Relaxed surfaces of SrCaSi (Pnma)

Miller indices refer to the conventional cell with roughly a = 8.1 Å, b = 4.9 Å, c = 9.2 Å. A slab's termination, or an adsorbate's site, needn't be the most stable one. Unless it was free, the lattice is the bulk crystal's, which may come from another functional.

A (010) slab (12 Ca, 12 Si and 12 Sr atoms), relaxed in r2SCAN+rVV10:
36
Lattice="8.0549 0 0 0 9.0517 0 0 0 27.7025" pbc="T T F"
Ca 3.108 1.131 7.354
Ca 7.135 3.395 7.354
Si 5.97 0.78 7.875
Si 1.943 3.746 7.875
Sr 3.879 6.181 7.923
Sr 7.907 7.397 7.923
Si 6.229 5.427 10.02
Si 2.201 8.15 10.02
Sr 0.239 1.621 10.108
Sr 4.267 2.905 10.108
Ca 1.195 5.192 10.231
Ca 5.222 8.386 10.231
Ca 2.85 0.698 12.593
Ca 6.878 3.828 12.593
Sr 3.865 6.135 12.639
Sr 7.893 7.442 12.639
Si 5.904 0.952 12.698
Si 1.876 3.574 12.698
Si 6.179 5.478 15.005
Si 2.151 8.1 15.005
Sr 0.162 1.61 15.064
Sr 4.19 2.916 15.064
Ca 1.177 5.224 15.11
Ca 5.205 8.354 15.11
Ca 2.833 0.666 17.471
Ca 6.86 3.86 17.471
Sr 3.788 6.147 17.594
Sr 7.816 7.431 17.594
Si 5.854 0.901 17.682
Si 1.826 3.625 17.682
Sr 0.148 1.655 19.78
Sr 4.176 2.871 19.78
Si 6.112 5.306 19.828
Si 2.085 8.272 19.828
Ca 0.92 5.657 20.349
Ca 4.947 7.921 20.349

A (010) slab (20 Ca, 20 Si and 20 Sr atoms), relaxed in r2SCAN+rVV10 with the first 24 atoms held:
60
Lattice="8.0549 0 0 0 9.0517 0 0 0 37.5446" pbc="T T F"
Sr 0.171 1.63 15.082
Sr 4.199 2.896 15.082
Ca 1.195 5.203 15.082
Si 6.187 5.474 15.082
Si 2.16 8.104 15.082
Ca 5.222 8.375 15.082
Ca 2.833 0.677 17.542
Si 5.895 0.948 17.542
Si 1.868 3.578 17.542
Ca 6.86 3.849 17.542
Sr 3.856 6.156 17.542
Sr 7.884 7.422 17.542
Sr 0.171 1.63 20.003
Sr 4.199 2.896 20.003
Ca 1.195 5.203 20.003
Si 6.187 5.474 20.003
Si 2.16 8.104 20.003
Ca 5.222 8.375 20.003
Ca 2.833 0.677 22.463
Si 5.895 0.948 22.463
Si 1.868 3.578 22.463
Ca 6.86 3.849 22.463
Sr 3.856 6.156 22.463
Sr 7.884 7.422 22.463
Ca 3.1 1.143 7.341
Ca 7.128 3.383 7.341
Si 5.959 0.772 7.861
Si 1.931 3.754 7.861
Sr 3.877 6.186 7.931
Sr 7.904 7.392 7.931
Si 6.217 5.433 10.044
Si 2.189 8.145 10.044
Sr 0.232 1.625 10.116
Sr 4.259 2.901 10.116
Ca 1.185 5.188 10.229
Ca 5.213 8.39 10.229
Ca 2.847 0.693 12.609
Ca 6.874 3.832 12.609
Sr 3.87 6.127 12.637
Sr 7.898 7.45 12.637
Si 5.905 0.957 12.669
Si 1.878 3.569 12.669
Sr 0.157 1.601 24.908
Sr 4.184 2.925 24.908
Ca 1.181 5.219 24.935
Si 6.177 5.483 24.875
Si 2.15 8.095 24.875
Ca 5.208 8.358 24.935
Ca 2.842 0.662 27.316
Ca 6.87 3.864 27.316
Sr 3.796 6.151 27.428
Sr 7.823 7.426 27.428
Si 5.865 0.907 27.5
Si 1.838 3.619 27.5
Sr 0.151 1.66 29.614
Sr 4.178 2.866 29.614
Si 6.124 5.298 29.684
Si 2.096 8.279 29.684
Ca 0.927 5.669 30.204
Ca 4.955 7.909 30.204
